Relaxed structures: R-3m RbLuO2(10-14) on R-3m RbYS2(10-14)

3 cells of RbLuO2(10-14) on 2 of RbYS2(10-14), with [12-3-1] along [1-210]; the film is strained by −1.8% and −3.1% in the plane and +1.6% along its normal. The learned potential PET-MAD placed the film on the substrate, for up to three pairs of terminations. DFT then relaxed up to 6 Å on each side of the interface, with the rest of the substrate held and the rest of the film rigid, and the same atoms of each slab alone.

The interface (24 Lu, 48 O, 38 Rb, 28 S and 14 Y atoms), relaxed in r2SCAN+rVV10:
152
Lattice="-8.095 0 0 -4.0475 -8.9362 0 0 0 53.76" pbc="T T F"
S -10.117 -8.405 7.026
S -6.069 -8.405 7.026
Rb -8.089 -2.15 6.985
Rb -4.042 -2.15 6.985
Y -8.095 -6.68 7.461
Y -4.048 -6.68 7.461
S -10.117 -4.77 7.45
S -6.07 -4.77 7.45
S -8.095 -6.581 10.1
S -4.047 -6.581 10.1
Y -10.12 -4.672 10.209
Y -6.072 -4.672 10.209
Rb -6.069 -0.28 10.201
Rb -2.022 -0.28 10.201
S -8.095 -2.833 10.422
S -4.048 -2.833 10.422
S -10.119 -4.734 12.99
S -6.071 -4.734 12.99
Rb -8.095 -7.333 13.213
Rb -4.048 -7.333 13.213
Y -8.095 -2.865 13.213
Y -4.048 -2.865 13.213
S -6.071 -0.995 13.437
S -2.024 -0.995 13.437
S -8.095 -2.901 15.977
S -4.048 -2.901 15.977
Rb -10.119 -5.5 16.201
Rb -6.071 -5.5 16.201
Y -6.071 -1.032 16.201
Y -2.024 -1.032 16.201
S -8.095 -8.098 16.425
S -4.048 -8.098 16.425
S -6.071 -1.068 18.965
S -2.024 -1.068 18.965
Y -8.095 -8.135 19.189
Y -4.048 -8.135 19.189
Rb -8.095 -3.667 19.189
Rb -4.048 -3.667 19.189
S -10.119 -6.265 19.412
S -6.071 -6.265 19.412
S -4.047 -8.183 21.973
S -8.098 -8.149 21.973
Rb -6.013 -1.842 22.14
Y -10.151 -6.299 22.174
Y -6.038 -6.3 22.186
S -8.114 -4.411 22.235
Rb -2.082 -1.805 22.229
S -4.039 -4.466 22.422
Y -8.142 -4.298 24.822
S -6.167 -6.267 24.98
S -10.023 -6.233 24.997
Rb -8.13 -8.896 25.238
Rb -11.976 -8.752 25.162
S -6.164 -2.624 25.276
Y -4.046 -4.468 25.376
S -2.054 -2.543 25.517
O -3.822 -4.819 27.518
Rb -5.48 -7.413 28.005
Rb -8.067 -1.529 28.014
Rb -6.686 -4.408 28.125
O -10.734 -7.975 28.182
Lu -10.064 -5.933 28.354
Lu -3.252 -2.814 28.382
O -5.229 -2.033 28.404
Lu -8.85 -8.924 28.642
O -8.128 -6.82 28.66
O -9.398 -3.865 28.695
O -2.716 -0.751 28.681
O -10.11 -5.898 30.529
O -3.286 -2.919 30.556
O -8.738 -8.862 30.717
Rb -4.744 -5.302 30.79
Rb -11.522 -8.294 30.855
Lu -8.07 -6.764 30.906
Lu -9.407 -3.812 30.871
Rb -6.079 -2.344 30.933
Lu -2.645 -0.823 30.914
O -6.091 -7.667 31.192
O -7.422 -4.717 31.199
O -8.783 -1.731 31.2
O -8.095 -6.809 33.137
O -9.444 -3.83 33.137
O -2.698 -0.851 33.137
Lu -6.08 -7.679 33.427
Rb -10.801 -6.179 33.435
Lu -7.429 -4.7 33.427
Rb -4.055 -3.2 33.435
Lu -8.778 -1.721 33.427
Rb -5.404 -0.222 33.435
O -4.064 -8.537 33.726
O -5.413 -5.558 33.726
O -6.763 -2.579 33.726
O -6.07 -7.702 35.674
O -7.419 -4.724 35.674
O -8.768 -1.745 35.674
Lu -4.056 -8.572 35.964
Rb -8.777 -7.073 35.972
Lu -5.405 -5.593 35.964
Rb -2.031 -4.094 35.972
Lu -6.754 -2.615 35.964
Rb -3.38 -1.115 35.972
O -3.389 -6.452 36.264
O -4.738 -3.473 36.264
O -6.087 -0.494 36.264
O -4.046 -8.596 38.211
O -5.395 -5.617 38.211
O -6.744 -2.638 38.211
Rb -6.753 -7.966 38.509
Lu -3.381 -6.487 38.501
Rb -8.102 -4.987 38.509
Lu -4.73 -3.508 38.501
Rb -1.356 -2.009 38.509
Lu -6.079 -0.529 38.501
O -9.46 -7.345 38.801
O -2.714 -4.366 38.801
O -4.063 -1.388 38.801
O -3.371 -6.51 40.749
O -4.72 -3.532 40.749
O -6.069 -0.553 40.749
Rb -4.728 -8.859 41.046
Lu -9.451 -7.38 41.038
Rb -6.077 -5.881 41.046
Lu -2.705 -4.402 41.038
Rb -7.427 -2.902 41.046
Lu -4.055 -1.423 41.038
O -7.436 -8.239 41.338
O -8.785 -5.26 41.338
O -2.039 -2.281 41.338
O -9.463 -7.372 43.281
O -2.717 -4.394 43.281
O -4.066 -1.415 43.281
Lu -7.49 -8.279 43.609
Lu -8.839 -5.3 43.609
Lu -2.094 -2.321 43.609
Rb -4.01 -6.749 43.665
Rb -5.359 -3.77 43.665
Rb -6.708 -0.791 43.665
O -6.793 -6.173 43.854
O -8.143 -3.195 43.854
O -1.397 -0.216 43.854
O -7.442 -8.259 45.857
O -8.792 -5.281 45.857
O -2.046 -2.302 45.857
Lu -6.711 -6.135 45.983
Lu -8.06 -3.156 45.983
Lu -1.314 -0.177 45.983
O -4.796 -7.067 46.32
O -6.145 -4.088 46.32
O -7.495 -1.109 46.32
Rb -10.119 -7.642 46.722
Rb -3.373 -4.663 46.722
Rb -4.723 -1.684 46.722

The strained slab of R-3m RbLuO2(10-14) alone (24 Lu, 48 O and 24 Rb atoms), relaxed in r2SCAN+rVV10:
96
Lattice="-8.095 0 0 -4.0475 -8.9362 0 0 0 32" pbc="T T F"
Rb -5.427 -7.414 6.637
Rb -6.778 -4.434 6.646
Rb -8.127 -1.457 6.66
O -10.73 -7.981 6.974
O -3.984 -5.003 6.971
O -5.333 -2.024 6.974
Lu -8.821 -8.913 7.306
Lu -10.17 -5.935 7.306
Lu -3.424 -2.956 7.306
O -8.121 -6.806 7.414
O -9.471 -3.828 7.415
O -2.725 -0.849 7.414
O -8.729 -8.874 9.405
O -10.078 -5.895 9.405
O -3.333 -2.917 9.405
Rb -11.517 -8.3 9.63
Rb -4.773 -5.323 9.625
Rb -6.12 -2.343 9.629
Lu -8.047 -6.775 9.661
Lu -9.396 -3.797 9.661
Lu -2.65 -0.818 9.661
O -6.09 -7.688 9.965
O -7.439 -4.709 9.965
O -8.788 -1.73 9.964
O -8.096 -6.81 11.903
O -9.445 -3.831 11.903
O -2.699 -0.852 11.903
Lu -6.081 -7.68 12.193
Rb -10.802 -6.18 12.201
Lu -7.43 -4.701 12.193
Rb -4.056 -3.201 12.201
Lu -8.779 -1.722 12.193
Rb -5.406 -0.223 12.201
O -4.065 -8.538 12.493
O -5.414 -5.559 12.493
O -6.764 -2.58 12.493
O -6.071 -7.703 14.441
O -7.421 -4.724 14.441
O -8.77 -1.746 14.441
Lu -4.057 -8.573 14.73
Rb -8.778 -7.073 14.738
Lu -5.406 -5.594 14.73
Rb -2.032 -4.095 14.738
Lu -6.755 -2.615 14.73
Rb -3.381 -1.116 14.738
O -3.39 -6.452 15.03
O -4.739 -3.474 15.03
O -6.088 -0.495 15.03
O -4.047 -8.597 16.978
O -5.396 -5.618 16.978
O -6.745 -2.639 16.978
Rb -6.754 -7.967 17.276
Lu -3.382 -6.488 17.268
Rb -8.103 -4.988 17.276
Lu -4.731 -3.509 17.268
Rb -1.357 -2.009 17.276
Lu -6.08 -0.53 17.268
O -9.461 -7.346 17.567
O -2.715 -4.367 17.567
O -4.064 -1.388 17.567
O -3.372 -6.511 19.515
O -4.721 -3.532 19.515
O -6.07 -0.554 19.515
Rb -4.73 -8.86 19.813
Lu -9.452 -7.381 19.805
Rb -6.079 -5.881 19.813
Lu -2.707 -4.402 19.805
Rb -7.428 -2.903 19.813
Lu -4.056 -1.424 19.805
O -7.437 -8.239 20.104
O -8.786 -5.261 20.104
O -2.04 -2.282 20.104
O -9.464 -7.373 22.047
O -2.718 -4.394 22.047
O -4.067 -1.416 22.047
Lu -7.491 -8.28 22.375
Rb -4.011 -6.75 22.431
Lu -8.841 -5.301 22.375
Rb -5.36 -3.771 22.431
Lu -2.095 -2.322 22.375
Rb -6.709 -0.792 22.431
O -6.795 -6.174 22.62
O -8.144 -3.195 22.62
O -1.398 -0.216 22.62
O -7.444 -8.26 24.623
O -8.793 -5.281 24.623
O -2.047 -2.303 24.623
Lu -6.712 -6.136 24.749
Lu -8.061 -3.157 24.749
Lu -1.315 -0.178 24.749
O -4.797 -7.068 25.087
O -6.146 -4.089 25.087
O -7.496 -1.11 25.087
Rb -10.12 -7.643 25.489
Rb -3.375 -4.664 25.489
Rb -4.724 -1.685 25.489
